Relaxed structures from a DFT study of one CO molecule in amorphous Si4O5N2

They can include metastable forms, forms that only their symmetry keeps from distorting, and reference structures, such as a clean host or a free molecule. Many lattices were held, and may come from another functional. Learned potentials proposed many of the starting structures, and made any amorphous part.

A cell of the film with one added CO (1 C, 20 N, 51 O and 40 Si atoms), relaxed in r2SCAN+rVV10:
112
Lattice="11.6007 0.2662 -0.1371 0.2662 11.3805 0.1104 -0.1371 0.1104 11.2703" pbc="T T T"
O 8.342 3.069 0.301
N 5.752 4.037 0.458
O 10.582 6.408 0.517
Si 4.747 7.861 0.474
Si 4.13 3.391 0.62
O 5.855 6.692 0.605
O 3.058 4.6 0.682
O 3.3 7.212 0.801
Si 2.242 5.992 0.85
O 10.11 9.19 1.015
Si 4.37 10.644 1.108
Si 7.15 3.497 1.324
O 4.818 9.135 1.46
O 5.232 0.198 1.631
N 0.144 0.655 1.572
N 9.033 11.579 1.648
O 2.951 11.097 1.729
O 4.078 2.575 2.013
Si 11.099 5.983 1.974
Si 10.225 0.913 2.188
O 10.749 4.399 2.204
Si 9.408 10.02 2.224
N 6.684 2.222 2.331
O 8.041 4.451 2.344
N 1.23 5.94 2.293
Si 1.491 0.112 2.588
Si 5.168 1.506 2.574
Si 7.893 1.128 2.796
N 9.398 2.125 3.014
Si 9.42 3.847 2.992
O 10.163 6.831 2.977
O 10.656 10.772 3.212
N 8.702 9.096 3.443
O 1.826 1.279 3.636
O 1.466 10.13 3.585
O 2.163 3.864 3.797
Si 1.758 5.425 3.88
O 4.602 1.065 4.006
O 6.241 8.653 4.022
N 7.505 11.495 3.988
Si 9.695 7.882 4.094
Si 7.328 9.914 4.305
Si 11.733 10.121 4.325
O 5.892 5.184 4.415
O 9.639 4.411 4.5
O 3.028 6.247 4.489
Si 1.881 2.524 4.672
N 11.217 8.553 4.743
C 5.756 4.108 4.753
N 0.453 5.583 5.05
Si 11.059 4.467 5.279
O 8.913 7.163 5.303
N 0.37 2.728 5.426
O 11.626 11.193 5.512
Si 4.25 1.02 5.551
Si 5.869 8.45 5.608
O 4.29 8.219 5.759
N 3.109 2.288 5.881
Si 3.305 6.969 5.935
Si 0.351 7.084 5.94
N 6.75 9.856 6.005
O 3.629 11.074 6.062
O 1.849 7.563 6.361
O 5.562 0.977 6.513
O 6.586 7.244 6.466
Si 8.175 7.198 6.763
N 10.743 4.305 6.963
O 3.942 5.961 7.037
Si 0.053 2.598 7.135
Si 11.659 11.251 7.124
N 11.025 7.169 7.235
Si 6.728 11.089 7.157
O 11.042 1.408 7.442
Si 2.912 2.528 7.575
O 8.745 8.471 7.628
Si 3.108 10.95 7.598
N 8.621 5.842 7.684
O 10.757 10.056 7.707
O 1.548 10.61 7.705
O 8.226 11.557 7.673
O 6.235 4.631 7.847
Si 10.326 5.665 7.836
O 1.392 2.943 7.968
Si 4.68 5.028 8.138
Si 10.318 8.54 8.073
O 3.878 3.645 8.174
O 3.898 9.74 8.292
N 3.154 1.031 8.372
Si 7.646 4.849 8.641
N 6.322 10.645 8.848
O 8.52 3.514 8.998
Si 7.89 11.228 9.26
O 10.761 5.575 9.389
Si 4.892 10.017 9.545
O 4.665 5.68 9.641
N 10.666 8.305 9.762
O 7.751 1.219 9.978
O 8.82 10.158 10.03
Si 2.957 1.067 10.086
O 7.26 5.571 10.065
Si 8.733 2.469 10.235
O 4.966 8.57 10.274
Si 11.177 6.78 10.384
O 1.353 1.04 10.472
O 10.3 2.011 10.466
O 11.318 10.865 10.617
O 3.566 2.44 10.726
Si 10.208 9.677 10.702
N 4.085 11.041 10.703
Si 5.82 5.586 10.807
O 1.159 6.371 10.832
Si -0.101 0.725 11.088

A cell of the film with one added CO (1 C, 20 N, 51 O and 40 Si atoms), relaxed in r2SCAN+rVV10:
112
Lattice="11.6007 0.2662 -0.1371 0.2662 11.3805 0.1104 -0.1371 0.1104 11.2703" pbc="T T T"
O 8.358 3.069 0.313
N 5.76 4.022 0.465
O 10.59 6.398 0.528
Si 4.755 7.841 0.48
Si 4.138 3.373 0.618
O 5.867 6.676 0.61
O 3.062 4.578 0.684
O 3.312 7.188 0.807
Si 2.251 5.972 0.857
O 10.122 9.177 1.028
Si 4.375 10.623 1.117
Si 7.158 3.482 1.333
O 4.82 9.114 1.467
N 0.156 0.644 1.586
O 5.238 0.167 1.652
O 2.956 11.077 1.737
N 9.046 11.565 1.658
O 4.082 2.548 2.005
Si 11.107 5.971 1.984
Si 10.236 0.901 2.199
O 10.75 4.388 2.213
Si 9.421 10.008 2.236
N 6.693 2.197 2.325
N 1.239 5.922 2.301
O 8.038 4.436 2.366
Si 1.502 0.098 2.6
Si 5.177 1.49 2.574
Si 7.904 1.115 2.805
N 9.406 2.114 3.022
Si 9.424 3.835 3.006
O 10.176 6.82 2.99
O 10.668 10.761 3.224
N 8.717 9.085 3.458
O 1.843 1.263 3.648
O 1.476 10.119 3.601
O 2.171 3.848 3.803
Si 1.767 5.408 3.888
O 4.626 1.073 4.018
O 6.257 8.65 4.032
N 7.529 11.488 4.009
Si 9.71 7.871 4.107
Si 7.345 9.907 4.321
Si 11.742 10.112 4.339
C 5.84 5.075 4.435
O 9.65 4.398 4.513
O 3.04 6.228 4.496
Si 1.895 2.51 4.681
O 5.679 3.99 4.737
N 11.232 8.542 4.756
N 0.464 5.569 5.06
Si 11.071 4.454 5.291
O 8.929 7.152 5.316
N 0.385 2.715 5.438
O 11.63 11.186 5.524
Si 4.262 1.005 5.559
Si 5.884 8.437 5.615
O 4.305 8.201 5.764
N 3.123 2.274 5.888
Si 3.321 6.951 5.941
Si 0.366 7.071 5.951
N 6.763 9.844 6.02
O 3.644 11.057 6.063
O 1.867 7.544 6.37
O 5.571 0.965 6.526
O 6.602 7.235 6.48
Si 8.192 7.189 6.776
N 10.758 4.293 6.976
O 3.962 5.941 7.039
Si 0.075 2.59 7.149
Si 11.676 11.239 7.136
N 11.042 7.16 7.248
Si 6.74 11.078 7.171
O 11.077 1.397 7.463
Si 2.93 2.514 7.581
O 8.761 8.463 7.638
Si 3.122 10.931 7.6
N 8.639 5.835 7.698
O 10.769 10.049 7.724
O 1.565 10.576 7.703
O 8.237 11.55 7.688
Si 10.343 5.655 7.848
O 6.259 4.62 7.853
O 1.415 2.947 7.976
Si 4.703 5.008 8.14
Si 10.333 8.531 8.085
O 3.912 3.62 8.175
O 3.92 9.725 8.294
N 3.157 1.012 8.376
Si 7.665 4.838 8.651
N 6.335 10.637 8.863
O 8.54 3.504 9.009
Si 7.901 11.221 9.276
O 10.775 5.562 9.401
O 4.681 5.661 9.643
Si 4.905 10.003 9.555
N 10.676 8.295 9.774
O 7.762 1.213 9.993
O 8.832 10.152 10.044
Si 2.965 1.05 10.09
O 7.275 5.557 10.076
Si 8.747 2.462 10.248
O 4.974 8.555 10.281
Si 11.186 6.769 10.395
O 1.363 1.028 10.482
O 10.312 2 10.482
O 11.331 10.853 10.632
O 3.579 2.426 10.718
Si 10.219 9.666 10.715
N 4.093 11.025 10.712
Si 5.832 5.57 10.812
O 1.167 6.359 10.842
Si -0.089 0.713 11.101

A cell of the film with one added CO (1 C, 20 N, 51 O and 40 Si atoms), relaxed in r2SCAN+rVV10:
112
Lattice="11.6007 0.2662 -0.1371 0.2662 11.3805 0.1104 -0.1371 0.1104 11.2703" pbc="T T T"
O 8.373 3.054 0.323
N 5.775 4.007 0.475
O 10.604 6.383 0.54
Si 4.768 7.825 0.491
Si 4.153 3.358 0.63
O 5.881 6.66 0.621
O 3.077 4.563 0.697
O 3.325 7.173 0.818
Si 2.264 5.956 0.869
O 10.136 9.16 1.04
Si 4.389 10.606 1.129
Si 7.173 3.466 1.343
O 4.834 9.097 1.478
N 0.171 0.628 1.599
O 5.25 0.149 1.669
O 2.969 11.059 1.748
N 9.061 11.548 1.67
O 4.098 2.533 2.017
Si 11.12 5.955 1.995
Si 10.251 0.885 2.212
O 10.765 4.373 2.223
Si 9.436 9.991 2.248
N 6.708 2.181 2.332
N 1.252 5.907 2.313
O 8.053 4.419 2.377
Si 1.517 0.08 2.613
Si 5.193 1.476 2.586
Si 7.919 1.099 2.815
N 9.421 2.098 3.033
Si 9.439 3.818 3.016
O 10.19 6.805 3.002
O 10.684 10.744 3.236
N 8.731 9.07 3.47
O 1.491 10.101 3.613
O 1.859 1.243 3.663
O 2.181 3.829 3.811
Si 1.78 5.391 3.899
O 4.645 1.067 4.034
O 6.271 8.634 4.042
N 7.542 11.473 4.019
Si 9.724 7.856 4.12
Si 7.358 9.892 4.332
Si 11.757 10.095 4.351
O 9.664 4.382 4.523
C 5.883 5.062 4.46
O 3.055 6.207 4.506
Si 1.908 2.493 4.694
O 5.828 3.976 4.796
N 11.247 8.525 4.769
N 0.478 5.552 5.071
Si 11.085 4.437 5.302
O 8.943 7.136 5.328
N 0.398 2.698 5.45
O 11.643 11.169 5.535
Si 4.278 0.994 5.573
Si 5.897 8.422 5.626
O 4.318 8.184 5.773
N 3.139 2.263 5.901
Si 3.336 6.932 5.95
Si 0.381 7.053 5.963
N 6.775 9.83 6.031
O 3.657 11.046 6.074
O 1.882 7.525 6.382
O 5.585 0.95 6.541
O 6.616 7.22 6.491
Si 8.206 7.173 6.788
N 10.771 4.277 6.987
O 3.98 5.922 7.047
Si 11.69 11.222 7.147
Si 0.087 2.573 7.161
Si 6.754 11.062 7.183
N 11.056 7.142 7.26
O 11.088 1.38 7.475
Si 2.942 2.5 7.595
O 8.775 8.447 7.65
Si 3.136 10.917 7.61
N 8.652 5.817 7.708
O 10.784 10.032 7.735
O 1.58 10.562 7.713
O 8.252 11.534 7.699
O 6.272 4.599 7.867
Si 10.356 5.638 7.859
O 1.427 2.93 7.989
Si 10.348 8.514 8.097
O 3.921 3.607 8.192
Si 4.717 4.992 8.152
O 3.936 9.712 8.303
N 3.171 0.998 8.388
Si 7.679 4.82 8.663
N 6.35 10.62 8.876
O 8.555 3.487 9.02
Si 7.917 11.205 9.287
O 10.785 5.546 9.413
Si 4.919 9.988 9.566
O 4.695 5.648 9.654
N 10.692 8.278 9.786
O 7.778 1.197 10.005
Si 2.98 1.035 10.102
O 7.29 5.54 10.087
O 8.848 10.135 10.055
Si 8.762 2.446 10.26
O 4.985 8.539 10.291
Si 11.199 6.752 10.407
O 1.378 1.011 10.495
O 10.327 1.983 10.494
O 11.347 10.836 10.645
O 3.593 2.411 10.731
Si 10.235 9.65 10.728
N 4.109 11.01 10.724
Si 5.847 5.555 10.823
O 1.18 6.34 10.853
Si -0.074 0.697 11.114

A cell of the film with one added CO (1 C, 20 N, 51 O and 40 Si atoms), relaxed in r2SCAN+rVV10:
112
Lattice="11.6007 0.2662 -0.1371 0.2662 11.3805 0.1104 -0.1371 0.1104 11.2703" pbc="T T T"
O 7.571 8.267 0.23
O 8.336 3.141 0.323
N 5.734 4.055 0.439
Si 4.614 7.892 0.441
O 10.531 6.507 0.525
Si 4.113 3.426 0.613
O 5.648 6.667 0.615
O 3.063 4.657 0.702
Si 2.184 6.013 0.844
O 3.149 7.309 0.768
C 7.814 9.091 0.966
O 10.265 9.334 1.02
Si 4.338 10.687 1.093
Si 7.124 3.55 1.332
O 4.76 9.163 1.43
N 8.766 0.289 1.525
O 5.219 0.205 1.636
N 0.126 0.722 1.57
O 2.926 11.156 1.708
O 4.048 2.577 1.984
Si 11.056 6.046 1.972
Si 10.215 0.963 2.213
O 10.691 4.466 2.184
Si 9.316 10.07 2.156
N 6.658 2.267 2.326
N 1.187 5.973 2.288
O 7.99 4.51 2.369
Si 1.468 0.162 2.573
Si 5.155 1.531 2.561
Si 7.884 1.191 2.791
N 9.379 2.189 3.029
Si 9.381 3.907 3
O 10.143 6.905 2.984
O 10.623 10.858 3.233
N 8.746 9.178 3.495
O 1.811 1.318 3.632
O 1.444 10.174 3.555
O 2.129 3.905 3.779
Si 1.731 5.467 3.871
O 4.599 1.12 4.006
O 6.261 8.714 4.005
N 7.484 11.546 3.968
Si 9.721 7.955 4.122
Si 7.348 9.972 4.319
Si 11.714 10.19 4.309
O 9.625 4.482 4.5
O 3.014 6.286 4.46
Si 1.857 2.567 4.659
N 11.239 8.612 4.756
N 0.442 5.633 5.054
Si 11.043 4.521 5.281
O 8.929 7.226 5.319
N 0.351 2.778 5.422
Si 4.213 1.044 5.541
O 11.665 11.247 5.516
Si 5.868 8.496 5.585
O 4.288 8.255 5.716
N 3.093 2.331 5.86
Si 3.305 7.003 5.906
Si 0.357 7.134 5.95
N 6.749 9.897 6.011
O 3.568 11.113 6.036
O 6.58 7.282 6.433
O 1.861 7.591 6.37
O 5.511 0.983 6.527
Si 8.165 7.25 6.762
N 10.726 4.352 6.966
O 3.951 5.992 6.995
Si 0.043 2.648 7.132
Si 11.667 11.29 7.127
N 11.019 7.215 7.242
Si 6.713 11.12 7.173
O 11.06 1.45 7.449
Si 2.895 2.57 7.551
O 8.729 8.515 7.649
Si 3.088 10.988 7.586
N 8.598 5.897 7.684
O 10.734 10.106 7.686
O 1.54 10.613 7.742
O 8.207 11.626 7.668
O 6.23 4.674 7.841
Si 10.299 5.713 7.834
O 1.386 3.01 7.953
O 3.887 3.668 8.134
Si 4.67 5.056 8.103
Si 10.31 8.591 8.07
O 3.939 9.801 8.248
N 3.125 1.074 8.353
Si 7.622 4.918 8.653
N 6.347 10.668 8.88
O 8.503 3.594 9.024
Si 7.908 11.304 9.263
O 10.682 5.631 9.399
Si 4.884 10.061 9.54
O 4.61 5.695 9.609
N 10.686 8.374 9.759
O 7.722 1.302 9.976
O 8.913 10.292 10.026
Si 2.949 1.132 10.068
O 7.197 5.653 10.066
Si 8.717 2.541 10.252
O 4.884 8.6 10.253
Si 11.133 6.827 10.385
O 1.357 1.167 10.484
O 10.283 2.074 10.464
O 11.415 10.954 10.557
O 3.574 2.505 10.687
Si 10.307 9.779 10.683
N 4.068 11.094 10.686
Si 5.744 5.607 10.79
O 1.103 6.323 10.817
Si -0.093 0.819 11.088

A cell of the film with one added CO (1 C, 20 N, 51 O and 40 Si atoms), relaxed in r2SCAN+rVV10:
112
Lattice="11.6007 0.2662 -0.1371 0.2662 11.3805 0.1104 -0.1371 0.1104 11.2703" pbc="T T T"
O 8.29 2.946 0.242
N 5.738 4.052 0.478
O 10.591 6.379 0.517
Si 4.759 7.859 0.475
Si 4.115 3.401 0.62
O 5.867 6.697 0.624
O 3.065 4.618 0.702
O 3.301 7.223 0.782
Si 2.247 6.001 0.859
O 10.101 9.158 1.019
Si 4.316 10.601 1.166
Si 7.147 3.458 1.289
O 4.82 9.109 1.485
N 0.143 0.638 1.623
N 9.027 11.557 1.649
O 2.857 10.99 1.723
O 5.083 0.138 1.852
O 4.061 2.575 2.003
Si 11.105 5.959 1.976
Si 10.213 0.885 2.208
O 10.761 4.372 2.205
Si 9.394 9.992 2.221
N 6.673 2.195 2.314
O 8.064 4.413 2.283
N 1.235 5.93 2.303
Si 1.474 0.08 2.639
Si 5.144 1.547 2.627
Si 7.879 1.105 2.8
N 9.383 2.1 3.021
Si 9.423 3.82 2.98
O 10.163 6.806 2.975
O 10.637 10.738 3.216
N 8.688 9.064 3.439
O 1.878 1.24 3.677
O 1.444 10.12 3.663
O 2.144 3.825 3.798
Si 1.758 5.391 3.884
O 6.232 8.597 4.004
N 7.49 11.462 3.98
O 4.661 1.278 4.114
Si 9.685 7.853 4.091
Si 7.301 9.879 4.284
Si 11.688 10.104 4.359
O 9.637 4.384 4.488
O 3.041 6.19 4.5
Si 1.887 2.502 4.704
N 11.199 8.525 4.755
N 0.448 5.553 5.049
Si 11.051 4.439 5.279
O 8.908 7.124 5.295
N 0.369 2.699 5.449
O 11.527 11.185 5.532
Si 4.277 1.081 5.628
Si 5.847 8.418 5.59
O 4.271 8.188 5.752
N 3.095 2.311 5.946
Si 3.301 6.928 5.94
Si 0.345 7.054 5.939
N 6.686 9.842 5.97
O 3.696 11.1 6.09
O 1.846 7.525 6.356
O 6.586 7.229 6.455
O 5.608 1.016 6.558
Si 8.178 7.191 6.756
N 10.724 4.289 6.961
O 3.954 5.942 7.05
Si 6.73 11.067 7.12
Si 11.653 11.247 7.138
Si 0.045 2.59 7.16
N 11.032 7.146 7.241
O 11.048 1.398 7.482
O 8.28 11.411 7.549
Si 2.89 2.544 7.636
O 8.769 8.473 7.594
O 1.57 10.615 7.637
Si 3.129 10.962 7.61
N 8.62 5.857 7.704
Si 10.323 5.651 7.841
O 10.796 10.039 7.761
O 6.245 4.611 7.885
O 1.367 2.952 8.016
Si 10.335 8.52 8.081
O 3.873 3.65 8.231
Si 4.691 5.023 8.164
O 3.917 9.763 8.329
N 3.149 1.034 8.408
Si 7.658 4.861 8.666
N 6.364 10.661 8.822
O 8.586 3.563 9.007
Si 8.015 11.123 9.155
O 10.773 5.552 9.389
Si 4.938 10.034 9.566
O 8.263 1.103 9.721
O 4.681 5.702 9.655
N 10.704 8.284 9.768
O 8.783 9.983 9.995
Si 2.948 1.052 10.12
O 7.273 5.565 10.098
Si 8.882 2.491 10.196
O 5.011 8.586 10.288
Si 11.19 6.754 10.386
O 1.361 0.947 10.5
O 10.454 2.176 10.553
O 11.206 10.92 10.637
O 3.466 2.465 10.744
Si 10.195 9.643 10.706
O 5.952 1.605 10.822
Si 5.826 5.591 10.829
O 1.168 6.354 10.836
N 4.105 11.039 10.751
C 6.279 0.536 11.054
Si -0.093 0.733 11.137

A cell of the film with one added CO (1 C, 20 N, 51 O and 40 Si atoms), relaxed in r2SCAN+rVV10:
112
Lattice="11.6342 0.0814 0.1284 0.0726 10.8882 0.2181 0.1301 0.2292 11.4062" pbc="T T T"
O 5.029 1.79 0.297
N 9.287 4.691 0.331
Si 1.461 6.455 0.344
N 11.447 3.111 0.429
O 6.734 4.966 0.528
O 7.632 2.5 0.638
N 0.689 7.989 0.641
Si 6.573 1.275 0.692
N 9.657 7.407 0.666
O 4.34 5.195 1.319
Si 9.137 8.902 1.366
Si 9.534 5.866 1.528
N 1.88 5.863 1.924
O 6.899 0.518 2.092
Si 10.948 3.362 2.102
Si 0.233 8.683 2.148
O 10.417 9.517 2.159
N 10.916 5.104 2.323
Si 3.505 6.104 2.346
O 4.088 7.676 2.318
O 7.837 8.621 2.273
O 1.291 9.888 2.477
O 8.312 6.028 2.571
O 9.466 2.99 2.743
O 0.36 2.371 2.854
Si 0.543 5.823 3.025
Si 7.806 7.379 3.311
O 5.431 2.126 3.43
O 3.12 0.468 3.479
N 11.593 7.493 3.47
Si 6.716 1.051 3.627
O 6.314 7.225 3.832
O 3.903 6.008 3.933
Si 4.714 7.463 3.857
Si 1.835 10.48 3.875
Si 4.408 1.129 4.239
O 8.094 1.585 4.299
Si 9.031 2.964 4.327
O 0.874 5.03 4.413
O 8.925 7.735 4.404
Si 0.299 2.042 4.474
N 0.508 0.336 4.693
Si 10.469 7.529 4.811
O 4.402 8.713 4.81
N 5.783 10.934 4.844
O 1.851 9.167 4.852
O 7.964 4.053 4.953
O 1.627 2.73 5.107
N 10.599 3.149 5.178
O 3.943 1.756 5.633
O 10.786 8.923 5.568
Si 11.412 4.69 5.722
O 10.563 6.115 5.681
Si 0.534 9.63 5.719
O 3.714 4.326 5.834
Si 5.244 9.665 5.826
Si 2.934 2.929 6.011
O 5.148 6.641 6.14
O 7.679 6.372 6.184
Si 7.619 4.762 6.388
O 6.491 8.836 6.473
Si 4.617 5.252 6.784
Si 6.508 7.264 6.822
O 7.355 1.675 6.917
O 4.2 10.168 7.016
O 0.48 4.332 7.077
O 0.901 9.07 7.184
O 8.906 4.418 7.285
N 6.112 4.471 7.3
C 6.758 0.812 7.354
O 2.543 2.791 7.561
O 3.66 5.824 7.962
Si 1.359 3.613 8.292
O 9.651 2.28 8.427
O 6.553 7.041 8.429
O 11.359 11.034 8.443
Si 3.784 10.093 8.593
Si 9.167 3.784 8.722
Si 0.587 9.607 8.662
O 5.523 2.508 9.038
Si 6.099 4.024 9.002
Si 10.132 0.893 9.062
O 0.672 2.498 9.233
N 2.129 9.967 9.238
O 8.903 10.855 9.19
N 4.58 8.745 9.261
O 10.456 4.488 9.416
O 2.056 4.573 9.418
Si 3.388 5.51 9.527
N 3.945 0.493 9.57
N 7.729 4.027 9.644
Si 6.096 8.049 9.617
O 11.288 8.695 9.733
O 7.375 8.973 9.819
N 4.951 4.913 10.026
Si 5.247 1.373 10.156
Si 7.936 10.361 10.37
N 6.698 0.563 10.646
O 10.694 1.077 10.587
N 2.914 6.802 10.642
Si 0.386 1.912 10.729
Si 2.688 10.726 10.69
Si 3.976 8.188 10.795
Si 10.928 4.722 10.948
N 0.207 6.079 10.88
N 5.516 7.42 11.118
Si 11.2 7.785 11.094
O 1.615 0.911 11.182
Si 7.952 4.181 11.356
Si 5.443 5.745 11.475
O 3.318 9.476 11.589
O 8.893 10.175 11.643

A cell of the film with one added CO (1 C, 20 N, 51 O and 40 Si atoms), relaxed in r2SCAN+rVV10:
112
Lattice="11.6342 0.0814 0.1284 0.0726 10.8882 0.2181 0.1301 0.2292 11.4062" pbc="T T T"
O 5.118 1.814 0.314
N 9.274 4.707 0.32
Si 1.465 6.454 0.339
N 11.396 3.087 0.429
O 6.71 4.878 0.545
O 7.73 2.441 0.578
N 0.689 7.988 0.628
Si 6.645 1.244 0.699
N 9.663 7.402 0.66
O 2.663 2.903 0.926
O 4.357 5.264 1.347
Si 9.149 8.904 1.341
Si 9.522 5.87 1.525
N 1.882 5.889 1.93
C 2.944 2.977 2.025
O 6.982 0.535 2.124
Si 10.904 3.352 2.101
Si 0.233 8.682 2.135
O 10.422 9.527 2.139
O 7.842 8.64 2.243
N 10.905 5.097 2.32
Si 3.502 6.162 2.368
O 4.073 7.738 2.357
O 1.296 9.881 2.472
O 8.292 6.048 2.559
O 9.425 2.998 2.76
O 0.309 2.348 2.853
Si 0.534 5.825 3.018
Si 7.799 7.407 3.296
O 5.467 2.12 3.415
O 3.148 0.425 3.467
N 11.579 7.494 3.456
Si 6.75 1.054 3.66
O 6.31 7.285 3.837
Si 4.707 7.508 3.894
Si 1.846 10.464 3.872
O 3.898 6.051 3.953
Si 4.422 1.135 4.216
O 8.101 1.591 4.389
Si 9.026 2.975 4.355
O 0.87 5.034 4.406
O 8.921 7.752 4.39
Si 0.285 2.034 4.478
N 0.523 0.329 4.693
Si 10.463 7.533 4.801
O 1.849 9.148 4.844
O 4.401 8.741 4.874
N 5.799 10.949 4.857
O 7.959 4.071 4.962
O 1.605 2.738 5.103
N 10.595 3.153 5.186
O 3.928 1.772 5.59
O 10.787 8.92 5.568
Si 11.412 4.694 5.72
O 10.558 6.118 5.668
Si 0.538 9.622 5.714
O 3.704 4.339 5.831
Si 5.264 9.704 5.863
Si 2.925 2.939 5.989
O 5.151 6.643 6.138
O 7.673 6.395 6.179
Si 7.615 4.787 6.391
O 6.495 8.859 6.519
Si 4.619 5.252 6.782
Si 6.502 7.277 6.827
O 0.478 4.336 7.076
O 4.264 10.246 7.072
O 0.911 9.073 7.181
N 6.112 4.458 7.296
O 8.911 4.467 7.284
O 2.54 2.786 7.542
O 3.677 5.827 7.971
O 9.63 2.288 8.325
Si 1.358 3.603 8.285
O 6.53 7.019 8.427
O 11.323 11.014 8.43
Si 3.789 10.122 8.628
Si 9.168 3.784 8.7
Si 0.582 9.608 8.655
Si 10.078 0.902 8.999
O 5.599 2.439 9.022
Si 6.104 3.983 8.995
O 8.823 10.899 9.128
O 0.679 2.485 9.23
N 2.125 9.978 9.234
N 4.59 8.765 9.278
O 10.458 4.456 9.418
O 2.055 4.567 9.405
Si 3.392 5.49 9.528
N 3.928 0.511 9.63
N 7.736 4.024 9.63
Si 6.1 8.037 9.613
O 11.292 8.683 9.722
O 7.399 8.939 9.793
N 4.946 4.866 10.033
Si 5.272 1.356 10.187
Si 7.94 10.337 10.341
O 10.613 1.118 10.528
N 2.922 6.788 10.64
N 6.685 0.485 10.687
Si 0.332 1.895 10.71
Si 2.656 10.712 10.71
Si 3.981 8.176 10.797
N 0.211 6.066 10.88
Si 10.918 4.714 10.95
N 5.525 7.394 11.106
Si 11.202 7.774 11.084
O 1.518 0.846 11.179
Si 7.965 4.152 11.341
Si 5.448 5.719 11.474
O 3.3 9.453 11.591
O 8.941 10.15 11.581

A cell of the film with one added CO (1 C, 20 N, 51 O and 40 Si atoms), relaxed in r2SCAN+rVV10:
112
Lattice="11.6342 0.0814 0.1284 0.0726 10.8882 0.2181 0.1301 0.2292 11.4062" pbc="T T T"
O 5.052 1.841 0.256
N 9.288 4.699 0.323
Si 1.462 6.452 0.34
N 11.461 3.125 0.431
O 6.727 4.94 0.535
O 7.668 2.485 0.604
N 0.691 7.987 0.643
Si 6.576 1.289 0.674
N 9.658 7.411 0.676
O 4.337 5.185 1.317
Si 9.137 8.897 1.395
Si 9.534 5.866 1.528
N 1.883 5.86 1.919
O 6.877 0.551 2.087
Si 10.953 3.366 2.099
Si 0.236 8.672 2.153
O 10.42 9.509 2.183
N 10.917 5.105 2.323
Si 3.509 6.1 2.345
O 4.099 7.67 2.319
O 7.833 8.614 2.294
O 1.291 9.878 2.475
O 8.307 6.02 2.567
O 9.466 2.996 2.728
O 0.356 2.367 2.853
Si 0.55 5.816 3.023
Si 7.805 7.364 3.323
O 5.377 2.146 3.417
O 3.096 0.473 3.463
N 11.601 7.482 3.472
Si 6.674 1.092 3.614
O 6.314 7.213 3.847
O 3.898 6.007 3.935
Si 4.713 7.461 3.864
Si 1.82 10.479 3.873
Si 4.376 1.133 4.23
O 8.029 1.667 4.286
Si 9.019 3.002 4.308
O 0.879 5.022 4.41
O 8.934 7.717 4.407
Si 0.281 2.035 4.473
N 0.489 0.33 4.688
Si 10.477 7.511 4.811
O 4.402 8.715 4.814
N 5.763 10.948 4.822
O 7.975 4.111 4.936
O 1.853 9.174 4.859
O 1.599 2.726 5.124
N 10.585 3.151 5.169
O 3.907 1.741 5.628
O 10.805 8.889 5.578
Si 11.415 4.678 5.718
O 10.564 6.098 5.679
Si 0.53 9.628 5.723
O 3.71 4.316 5.831
Si 5.242 9.683 5.819
Si 2.919 2.925 6.014
O 5.148 6.637 6.137
O 7.691 6.395 6.207
Si 7.626 4.783 6.385
O 6.479 8.843 6.474
O 8.888 10.816 6.474
C 7.858 0.336 6.717
Si 4.618 5.243 6.775
Si 6.499 7.271 6.826
O 4.235 10.194 7.034
O 0.475 4.324 7.078
O 0.903 9.095 7.195
O 8.907 4.396 7.275
N 6.119 4.47 7.284
O 2.543 2.791 7.568
O 3.664 5.814 7.958
Si 1.354 3.61 8.295
O 9.617 2.261 8.438
O 6.543 7.043 8.43
O 11.366 11.05 8.476
Si 3.789 10.1 8.602
Si 9.163 3.777 8.72
Si 0.59 9.619 8.676
O 5.588 2.466 8.978
Si 6.107 4.003 8.982
Si 10.137 0.897 9.103
O 0.67 2.494 9.238
N 2.136 9.968 9.25
N 4.586 8.752 9.27
O 8.93 10.836 9.264
O 10.457 4.473 9.412
O 2.05 4.573 9.417
Si 3.39 5.5 9.522
N 3.947 0.504 9.573
N 7.73 4.045 9.636
Si 6.098 8.043 9.625
O 11.29 8.702 9.74
O 7.382 8.963 9.834
N 4.95 4.882 10.017
Si 5.264 1.379 10.132
Si 7.933 10.346 10.41
O 10.701 1.092 10.622
N 2.917 6.795 10.638
N 6.681 0.539 10.657
Si 0.4 1.92 10.741
Si 2.699 10.729 10.7
Si 3.977 8.181 10.798
Si 10.929 4.726 10.943
N 0.205 6.084 10.875
N 5.513 7.398 11.114
Si 11.198 7.789 11.099
O 1.628 0.918 11.193
Si 7.958 4.18 11.346
Si 5.44 5.72 11.468
O 3.327 9.473 11.594
O 8.877 10.183 11.694
